Relaxed structures from a DFT study of Cl on O's site in amorphous In-Ga-Zn oxide (In:Ga:Zn = 10:1:1)

They can include metastable forms and reference structures, such as a clean host or a free molecule. Learned potentials proposed many of the starting structures, and made any amorphous part.

A periodic cell (ClGa6In60O104Zn6, charge +1), relaxed in r2SCAN:
177
Lattice="13.3636 0 0 0 13.3636 0 0 0 13.3636" pbc="T T T"
O 0.46 1.858 0.064
In 6.371 10.008 0.107
In 4.232 3.341 0.239
In 10.649 3.646 0.327
O 3.46 8.191 0.28
O 0.914 6.152 0.607
In 8.165 6.459 0.644
O 11.106 1.624 0.922
O 4.279 5.545 0.928
O 1.413 9.879 0.891
O 2.238 12.994 0.866
In 7.61 3.341 1.093
O 12.514 4.204 1.109
Zn 8.178 12.683 1.095
O 4.58 10.701 1.19
O 6.662 8.191 1.269
O 2.538 3.111 1.445
O 10.036 9.701 1.424
In 12.854 9.471 1.532
In 2.676 6.792 1.606
O 7.856 1.222 1.716
O 7.382 11.024 1.711
O 4.648 0.1 1.889
O 5.631 2.925 1.855
O 9.991 12.794 1.918
In 12.911 2.23 1.998
O 7.133 5.202 1.978
O 9.561 3.41 2.245
In 2.677 1.155 2.316
O 12.293 7.683 2.284
In 2.874 10.129 2.273
Zn 5.197 4.724 2.615
In 13.064 5.755 2.606
In 8.213 9.201 2.577
O 8.843 7.175 2.73
O 12.497 11.12 2.683
In 9.809 1.332 2.801
Zn 5.466 7.932 2.828
In 6.12 1.096 2.897
In 5.573 11.308 2.947
In 10.449 11.119 2.957
O 3.586 8.263 3.063
O 0.764 1.11 3.272
Zn 10.688 7.559 3.317
O 1.697 6.329 3.389
O 0.419 3.876 3.467
O 11.588 2.196 3.764
O 5.524 6.241 3.846
O 6.431 9.413 3.847
O 3.59 11.372 3.792
O 11.351 5.799 3.892
In 7.667 5.948 3.967
Cl 1.092 9.437 4.024
O 6.691 12.62 3.953
O 9.852 9.365 4.112
O 4.136 3.805 4.157
In 10.47 3.991 4.2
O 3.404 1.056 4.343
In 2.23 4.51 4.319
O 8.445 4.21 4.706
In 12.94 11.466 4.66
O 10.928 12.133 4.761
O 9.123 1.2 4.878
O 6.101 1.595 4.895
In 0.057 2.349 4.944
Ga 3.019 12.71 4.926
In 2.72 7.786 5.022
Ga 4.489 2.416 5.334
O 1.232 12.394 5.449
In 7.67 2.642 5.821
O 3.144 5.881 5.801
Ga 9.742 13.067 5.82
In 5.241 5.633 5.908
O 6.983 6.914 5.912
In 6.329 8.957 5.907
O 12.335 9.965 5.989
In 6.359 12.662 5.972
O 1.349 3.704 6.111
O 11.365 3.738 6.159
In 10.265 9.488 6.187
O 1.023 7.458 6.315
O 4.181 8.762 6.286
O 5.844 3.674 6.399
O 8.356 12.03 6.394
O 4.112 12.486 6.402
O 13.329 1.375 6.821
Ga 12.949 8.426 6.827
O 11.238 7.614 6.898
O 8.312 9.015 6.889
O 3.693 2.206 7.015
O 6.068 10.734 7.03
In 11.187 2.019 7.271
O 9.084 5.419 7.334
O 10.711 0.041 7.362
In 11.212 5.531 7.377
In 1.619 5.654 7.361
In 0.728 12.67 7.436
O 8.845 2.36 7.539
In 3.932 10.563 7.527
O 6.34 0.66 7.561
In 1.634 2.482 7.873
In 8.075 7.089 7.929
O 5.125 5.709 7.995
In 8.072 10.787 8.106
O 1.866 10.863 8.127
In 4.301 0.461 8.181
O 13.129 5.165 8.21
O 10.317 10.381 8.16
In 4.733 3.671 8.332
O 2.136 0.418 8.523
O 13.063 8.813 8.624
O 2.642 4.252 8.76
In 7.958 0.91 8.887
In 8.715 3.993 8.923
O 2.402 6.944 8.901
In 4.529 7.36 9.041
O 6.516 7.945 8.992
O 11.672 2.3 9.234
In 10.944 12.16 9.247
O 12.981 12.541 9.169
O 4.169 12.029 9.255
In 1.6 8.882 9.393
O 3.798 9.317 9.376
O 8.897 12.449 9.393
O 10.68 4.909 9.457
In 11.175 8.882 9.499
O 6.434 3.433 9.598
O 4.174 1.977 9.725
O 9.25 8.003 9.713
O 0.817 2.528 9.917
O 7.03 10.539 9.912
In 12.611 4.137 10.014
O 8.094 5.637 10.03
In 2.127 12.006 10.053
Zn 13.08 0.886 10.169
O 8.848 2.31 10.273
O 6.732 0.282 10.459
In 2.406 5.53 10.579
In 5.031 10.725 10.638
Ga 10.568 2.071 10.737
O 11.755 7.278 10.828
In 7.427 8.513 10.797
O 4.488 6.095 10.912
In 9.915 6.255 10.929
O 1.053 10.365 10.904
O 11.023 10.5 10.939
In 2.542 1.969 11.047
In 6.434 5.002 11.048
O 11.275 0.383 11.074
In 5.795 1.899 11.136
O 1.4 0.188 11.33
In 7.862 12.007 11.264
O 0.455 5.141 11.443
O 1.714 7.75 11.36
O 11.365 3.393 11.738
O 5.508 8.973 11.797
Zn 12.763 10.757 11.793
O 3.343 11.292 11.857
O 2.77 3.86 12.023
In 13.27 7.123 12.236
O 6.91 6.674 12.262
O 8.239 9.848 12.261
In 2.356 9.503 12.433
O 5.995 11.812 12.389
O 4.144 1.338 12.464
O 6.092 3.493 12.507
In 10.211 9.269 12.734
O 8.996 12.823 12.732
In 4.955 7.101 12.803
O 9.689 7.228 12.797
O 12.379 9.054 12.912
Ga 0.85 0.058 13.129
O 8.831 4.501 13.135
O 12.777 12.24 13.094
In 10.953 13.236 13.174
In 1.009 4 13.309
In 4.199 12.656 13.341

A periodic cell (ClGa6In60O104Zn6, charge +1), relaxed in HSE06:
177
Lattice="13.3636 0 0 0 13.3636 0 0 0 13.3636" pbc="T T T"
O 0.441 1.871 0.052
In 6.386 10.014 0.113
In 4.245 3.326 0.218
In 10.657 3.633 0.331
O 3.443 8.183 0.279
O 0.915 6.139 0.584
In 8.146 6.446 0.647
O 2.248 13.025 0.828
O 11.108 1.621 0.923
O 4.272 5.548 0.927
O 1.427 9.89 0.908
O 12.52 4.194 1.1
Zn 8.206 12.677 1.109
In 7.641 3.334 1.164
O 4.593 10.701 1.197
O 6.673 8.204 1.283
O 2.553 3.082 1.391
O 10.008 9.697 1.442
In 12.884 9.45 1.548
In 2.671 6.773 1.595
O 7.379 11.026 1.728
O 7.862 1.21 1.75
O 5.65 2.924 1.833
O 4.645 0.125 1.859
O 10.012 12.791 1.939
In 12.911 2.233 1.99
O 7.143 5.201 2.002
In 2.689 1.155 2.297
O 9.581 3.378 2.275
O 12.308 7.673 2.285
In 2.9 10.097 2.273
Zn 5.188 4.714 2.611
In 13.066 5.74 2.594
In 8.21 9.197 2.586
O 8.829 7.177 2.749
O 12.497 11.072 2.712
In 9.827 1.317 2.818
Zn 5.471 7.917 2.837
In 6.109 1.089 2.89
In 10.458 11.109 2.964
In 5.577 11.288 2.952
O 3.584 8.24 3.066
O 0.78 1.119 3.237
Zn 10.687 7.542 3.296
O 1.686 6.321 3.364
O 0.435 3.869 3.46
O 11.612 2.195 3.776
O 11.353 5.772 3.848
O 3.587 11.367 3.769
O 5.54 6.223 3.862
O 6.432 9.41 3.856
In 7.668 5.949 3.977
Cl 1.108 9.432 4.031
O 6.611 12.629 3.986
O 4.087 3.787 4.12
O 9.845 9.375 4.126
In 10.485 3.981 4.21
O 3.404 1.031 4.33
In 2.216 4.534 4.332
O 8.467 4.238 4.724
In 12.93 11.435 4.68
O 10.933 12.128 4.77
O 9.127 1.199 4.872
O 6.108 1.654 4.859
In 0.104 2.319 4.911
Ga 3.018 12.691 4.916
In 2.72 7.8 5.031
Ga 4.48 2.424 5.308
O 1.221 12.377 5.451
In 7.666 2.669 5.801
O 3.139 5.898 5.792
Ga 9.737 13.07 5.815
In 5.237 5.662 5.922
O 6.966 6.94 5.929
In 6.323 8.969 5.906
O 12.33 9.943 5.997
In 6.352 12.635 5.997
O 1.347 3.702 6.103
O 11.31 3.759 6.187
In 10.267 9.463 6.195
O 1.036 7.468 6.332
O 4.176 8.794 6.265
O 5.825 3.703 6.377
O 8.352 12.035 6.401
O 4.096 12.46 6.404
O 13.339 1.382 6.792
Ga 12.948 8.413 6.843
O 11.245 7.596 6.875
O 8.309 9.025 6.902
O 3.7 2.202 6.995
O 6.068 10.721 7.044
In 11.214 2.028 7.261
O 10.673 0.081 7.363
O 9.073 5.456 7.381
In 11.202 5.535 7.397
In 1.621 5.667 7.37
In 0.752 12.667 7.436
O 8.791 2.385 7.53
In 3.927 10.557 7.539
O 6.324 0.627 7.568
In 1.643 2.485 7.852
In 8.07 7.122 7.938
O 5.07 5.722 7.99
In 8.079 10.795 8.11
In 4.289 0.453 8.165
O 13.131 5.174 8.201
O 10.319 10.378 8.161
O 1.873 10.87 8.152
In 4.734 3.673 8.305
O 2.139 0.422 8.509
O 13.057 8.798 8.64
O 2.645 4.25 8.736
In 7.962 0.917 8.868
In 8.714 4.006 8.925
O 2.39 6.94 8.932
In 4.521 7.351 9.077
O 6.519 7.89 9.055
O 12.948 12.564 9.119
O 11.684 2.322 9.219
In 10.932 12.167 9.225
O 4.176 12.026 9.264
In 1.589 8.883 9.42
O 3.801 9.307 9.372
O 8.893 12.454 9.386
O 10.696 4.923 9.461
In 11.176 8.902 9.526
O 6.407 3.464 9.587
O 4.172 1.972 9.695
O 9.255 8.005 9.717
O 0.831 2.531 9.889
O 7.042 10.541 9.918
In 12.621 4.144 10.001
Zn 13.082 0.891 10.143
O 8.12 5.599 10.097
In 2.152 12.001 10.063
O 8.865 2.317 10.234
O 6.772 0.321 10.471
In 2.411 5.489 10.559
In 5.04 10.712 10.64
Ga 10.577 2.095 10.717
In 7.438 8.519 10.817
O 4.468 6.096 10.923
In 9.926 6.269 10.924
O 11.747 7.303 10.864
O 1.055 10.391 10.911
O 11.026 10.499 10.947
In 2.551 1.963 11.018
O 11.271 0.409 11.062
In 5.782 1.913 11.103
In 6.424 5.007 11.054
O 1.407 0.194 11.306
In 7.857 12.027 11.26
O 0.468 5.147 11.42
O 1.697 7.796 11.373
O 11.353 3.41 11.733
O 5.521 8.977 11.81
Zn 12.757 10.761 11.813
O 3.358 11.278 11.857
O 2.761 3.841 12.002
In 13.282 7.124 12.23
O 6.879 6.66 12.289
O 8.246 9.834 12.271
O 4.149 1.328 12.424
In 2.347 9.521 12.447
O 5.999 11.805 12.38
O 6.058 3.493 12.469
O 9.018 12.776 12.738
In 4.936 7.107 12.798
O 9.659 7.218 12.797
In 10.208 9.25 12.765
O 12.371 9.059 12.942
Ga 0.853 0.082 13.108
O 12.775 12.275 13.082
O 8.831 4.471 13.202
In 10.955 13.258 13.152
In 1.017 3.989 13.295
In 4.205 12.662 13.329

A periodic cell (ClGa6In60O104Zn6, charge -1), relaxed in r2SCAN:
177
Lattice="13.3636 0 0 0 13.3636 0 0 0 13.3636" pbc="T T T"
O 0.52 1.871 0.007
In 6.349 10.001 0.098
In 4.288 3.388 0.172
O 3.424 8.214 0.228
In 10.68 3.596 0.343
O 0.935 6.161 0.597
In 8.15 6.397 0.617
O 2.294 12.955 0.792
O 4.276 5.596 0.91
O 11.172 1.579 0.961
O 1.391 9.86 1.007
O 12.542 4.214 1.075
In 7.668 3.289 1.196
O 4.586 10.67 1.21
Zn 8.226 12.701 1.19
O 6.634 8.193 1.26
O 2.612 3.147 1.371
O 10.122 9.708 1.393
In 2.666 6.87 1.601
In 12.786 9.556 1.611
O 4.802 0.093 1.717
O 7.421 11.01 1.694
O 7.907 1.216 1.843
O 5.638 2.925 1.836
In 12.994 2.267 1.982
O 7.132 5.158 1.993
O 10.051 12.746 2.029
In 2.85 1.165 2.139
O 9.67 3.368 2.293
O 12.377 7.706 2.33
In 2.842 10.292 2.353
In 8.202 9.136 2.501
Zn 5.204 4.773 2.575
In 13.111 5.747 2.603
O 8.876 7.103 2.605
Zn 5.393 8.016 2.812
In 9.917 1.302 2.868
In 5.632 11.35 2.914
O 0.959 1.09 3.02
In 6.079 1.115 2.957
O 12.466 11.008 3.044
O 3.505 8.351 3.058
In 10.41 11.025 3.051
Zn 10.718 7.542 3.288
O 0.489 3.828 3.42
O 1.723 6.344 3.391
O 3.664 11.647 3.693
O 11.756 2.109 3.808
O 5.551 6.331 3.799
O 6.417 9.439 3.824
O 11.404 5.791 3.865
In 7.692 5.975 3.938
O 9.705 9.184 4.04
O 6.712 12.637 4.012
O 3.859 1.205 4.078
O 4.236 3.964 4.199
In 10.617 3.951 4.212
In 2.249 4.49 4.311
Cl 1.512 9.944 4.599
O 8.553 4.269 4.655
O 9.286 1.201 4.944
O 6.301 1.679 4.933
In 0.388 1.954 4.887
Ga 3.173 13.002 4.857
In 2.619 7.763 5.011
In 12.696 11.37 5.144
O 10.417 11.607 5.095
Ga 4.671 2.536 5.329
O 1.557 0.125 5.458
O 12.135 9.388 5.614
In 5.216 5.677 5.845
O 3.115 5.891 5.803
In 7.81 2.776 5.85
O 7 6.927 5.886
In 6.29 8.966 5.877
O 1.379 3.625 6.05
In 6.297 12.786 6.022
Ga 9.676 13.055 5.954
In 10.142 9.498 6.112
O 11.172 3.784 6.231
O 0.866 7.257 6.216
O 4.177 8.693 6.312
O 5.918 3.751 6.378
O 4.157 12.535 6.36
Ga 12.807 8.195 6.812
O 13.217 1.509 6.904
O 3.723 2.254 6.933
O 8.249 9.048 6.894
O 8.194 12.458 6.853
O 6.055 10.747 6.996
In 0.586 12.708 7.203
In 11.179 2.024 7.268
In 1.558 5.578 7.333
O 11.067 7.533 7.25
O 10.762 0.017 7.408
O 8.94 5.314 7.421
In 11.098 5.449 7.495
In 3.911 10.579 7.471
O 6.199 0.802 7.624
O 8.848 2.307 7.582
In 1.597 2.464 7.853
O 5.096 5.712 7.946
In 8.035 7.063 7.923
O 1.859 10.835 8.03
O 10.306 10.383 8.101
In 4.193 0.481 8.157
O 13.084 5.084 8.238
In 8.049 10.778 8.156
In 4.72 3.668 8.28
O 2.052 0.409 8.443
O 13.061 8.855 8.518
O 2.616 4.244 8.729
In 7.954 0.743 8.789
O 2.342 6.945 8.843
In 4.48 7.375 8.943
In 8.623 3.906 9.017
O 6.489 7.911 8.999
O 4.097 12.032 9.226
O 13.045 12.517 9.171
O 11.634 2.249 9.267
In 1.58 8.905 9.341
O 3.782 9.313 9.335
In 11.002 12.109 9.251
In 11.145 8.808 9.374
O 10.632 4.839 9.534
O 8.964 12.381 9.518
O 6.404 3.462 9.568
O 4.132 2.003 9.696
O 9.2 7.99 9.709
O 0.808 2.524 9.929
O 6.996 10.534 9.928
In 1.989 12.024 9.905
Zn 13.073 0.874 10.127
In 12.584 4.07 10.053
O 8.082 5.599 10.106
O 8.795 2.182 10.282
O 6.727 0.226 10.434
In 2.365 5.547 10.531
In 4.979 10.72 10.597
Ga 10.523 1.985 10.748
O 11.733 7.302 10.825
In 7.399 8.512 10.795
O 4.447 6.129 10.863
In 9.899 6.259 10.926
O 1.026 10.367 10.876
O 11.041 10.418 10.896
In 6.352 5.032 11.017
O 11.296 0.33 11.116
In 5.807 1.883 11.052
In 2.53 1.97 11.054
O 1.406 0.172 11.303
O 1.684 7.772 11.329
In 7.875 11.997 11.314
O 0.426 5.147 11.442
O 11.332 3.305 11.756
O 5.502 8.976 11.779
Zn 12.743 10.739 11.784
O 3.319 11.262 11.834
O 2.784 3.898 11.972
In 13.26 7.138 12.233
O 6.872 6.664 12.277
O 8.247 9.833 12.266
O 4.151 1.345 12.413
O 6.086 3.487 12.431
O 5.993 11.777 12.357
In 2.279 9.542 12.461
In 10.238 9.238 12.697
In 4.91 7.125 12.759
O 9.684 7.202 12.796
O 9.009 12.817 12.809
O 12.414 9.062 12.958
Ga 0.873 0.054 13.101
O 12.811 12.198 13.14
O 8.838 4.431 13.202
In 4.223 12.631 13.243
In 10.982 13.203 13.207
In 1.055 4.025 13.29

A periodic cell (ClGa6In60O104Zn6, charge -1), relaxed in HSE06:
177
Lattice="13.3636 0 0 0 13.3636 0 0 0 13.3636" pbc="T T T"
In 6.365 10.009 0.103
In 4.295 3.371 0.159
O 3.403 8.194 0.224
In 10.688 3.58 0.348
O 0.933 6.147 0.582
In 8.137 6.379 0.629
O 2.299 12.995 0.747
O 4.272 5.593 0.918
O 11.168 1.575 0.96
O 1.412 9.888 1.004
O 12.544 4.203 1.071
O 4.603 10.659 1.219
Zn 8.253 12.695 1.202
O 2.621 3.118 1.324
In 7.712 3.281 1.302
O 6.643 8.205 1.27
O 10.062 9.694 1.41
In 2.664 6.841 1.593
In 12.842 9.528 1.638
O 4.79 0.1 1.696
O 7.412 11.015 1.711
O 5.662 2.92 1.814
O 7.913 1.201 1.886
In 12.992 2.267 1.979
O 7.142 5.155 2.028
In 2.847 1.161 2.126
O 10.064 12.739 2.055
O 9.692 3.334 2.333
O 12.378 7.692 2.323
In 2.877 10.246 2.349
In 8.197 9.135 2.511
Zn 5.201 4.761 2.576
In 13.111 5.733 2.592
O 8.856 7.104 2.627
Zn 5.407 7.998 2.823
In 6.058 1.103 2.949
In 9.937 1.281 2.891
In 5.628 11.337 2.92
O 0.962 1.1 3.002
O 3.513 8.315 3.05
In 10.418 11.007 3.047
O 12.459 10.974 3.045
Zn 10.71 7.529 3.272
O 0.505 3.827 3.41
O 1.71 6.341 3.375
O 3.651 11.624 3.689
O 11.773 2.115 3.811
O 11.406 5.768 3.832
O 5.569 6.314 3.825
O 6.418 9.438 3.833
In 7.691 5.978 3.96
O 6.643 12.645 4.035
O 3.876 1.189 4.054
O 9.703 9.189 4.054
In 10.625 3.946 4.226
O 4.194 3.951 4.167
In 2.234 4.511 4.322
Cl 1.455 9.879 4.492
O 8.568 4.293 4.682
Ga 3.187 12.997 4.846
O 9.301 1.196 4.949
O 6.307 1.729 4.897
In 0.409 1.958 4.867
In 2.616 7.773 5.01
In 12.698 11.356 5.144
O 10.44 11.61 5.089
Ga 4.668 2.547 5.302
O 1.596 0.178 5.459
O 12.136 9.401 5.66
In 7.801 2.787 5.834
O 3.11 5.906 5.792
In 5.21 5.705 5.863
O 6.985 6.954 5.909
In 6.281 8.977 5.875
Ga 9.676 13.047 5.949
O 1.384 3.626 6.046
In 6.29 12.739 6.043
In 10.144 9.516 6.118
O 0.884 7.281 6.247
O 11.142 3.796 6.25
O 4.163 8.732 6.262
O 5.902 3.778 6.356
O 4.153 12.511 6.358
Ga 12.808 8.196 6.843
O 8.2 12.396 6.807
O 13.21 1.524 6.875
O 3.742 2.248 6.917
O 8.253 9.065 6.902
O 6.043 10.724 7.019
O 11.073 7.525 7.248
In 0.562 12.743 7.16
In 11.181 2.033 7.261
In 1.569 5.597 7.345
O 10.726 0.046 7.418
O 8.94 5.357 7.467
In 11.099 5.457 7.511
In 3.901 10.562 7.48
O 6.204 0.744 7.628
O 8.806 2.329 7.573
In 1.605 2.462 7.827
O 5.035 5.722 7.942
In 8.054 7.111 7.918
O 1.867 10.795 8.048
In 4.185 0.467 8.134
O 10.305 10.384 8.116
O 13.093 5.095 8.226
In 8.052 10.786 8.165
In 4.719 3.669 8.254
O 2.043 0.403 8.407
O 13.057 8.824 8.559
O 2.618 4.238 8.707
In 7.954 0.769 8.798
O 2.341 6.938 8.885
In 8.619 3.926 9.014
In 4.484 7.356 9.005
O 6.505 7.837 9.064
O 13.024 12.535 9.13
O 11.646 2.278 9.25
O 4.082 12.03 9.233
In 10.991 12.118 9.242
O 3.806 9.296 9.335
In 11.145 8.824 9.403
In 1.581 8.909 9.364
O 6.386 3.488 9.545
O 10.657 4.859 9.537
O 8.953 12.394 9.506
O 4.127 1.992 9.661
O 9.206 7.985 9.715
O 0.821 2.53 9.898
O 7 10.533 9.93
In 1.97 12.029 9.868
In 12.6 4.082 10.036
Zn 13.072 0.884 10.097
O 8.816 2.204 10.249
O 8.118 5.544 10.195
O 6.76 0.267 10.456
In 2.373 5.502 10.514
In 4.978 10.713 10.598
Ga 10.536 2.021 10.728
In 7.411 8.52 10.814
O 4.431 6.125 10.884
In 9.914 6.268 10.929
O 11.722 7.329 10.873
O 1.035 10.402 10.88
O 11.042 10.417 10.908
In 5.783 1.898 11.023
In 2.537 1.964 11.024
In 6.345 5.039 11.018
O 11.285 0.359 11.094
O 1.409 0.182 11.271
O 1.666 7.826 11.345
In 7.871 12.013 11.312
O 0.441 5.158 11.422
O 11.327 3.328 11.753
O 5.518 8.978 11.793
Zn 12.744 10.736 11.8
O 3.346 11.246 11.849
O 2.768 3.876 11.955
In 13.276 7.147 12.231
O 6.847 6.645 12.309
O 8.257 9.827 12.267
O 4.151 1.335 12.375
O 6.028 3.493 12.375
O 6 11.774 12.351
In 2.286 9.559 12.467
In 10.235 9.22 12.729
In 4.904 7.133 12.768
O 9.655 7.194 12.802
O 9.028 12.78 12.812
O 12.404 9.072 12.996
Ga 0.873 0.079 13.071
O 12.804 12.24 13.111
In 4.226 12.64 13.228
In 10.985 13.23 13.175
In 1.054 4.012 13.274
O 8.838 4.397 13.281
O 0.493 1.885 13.358
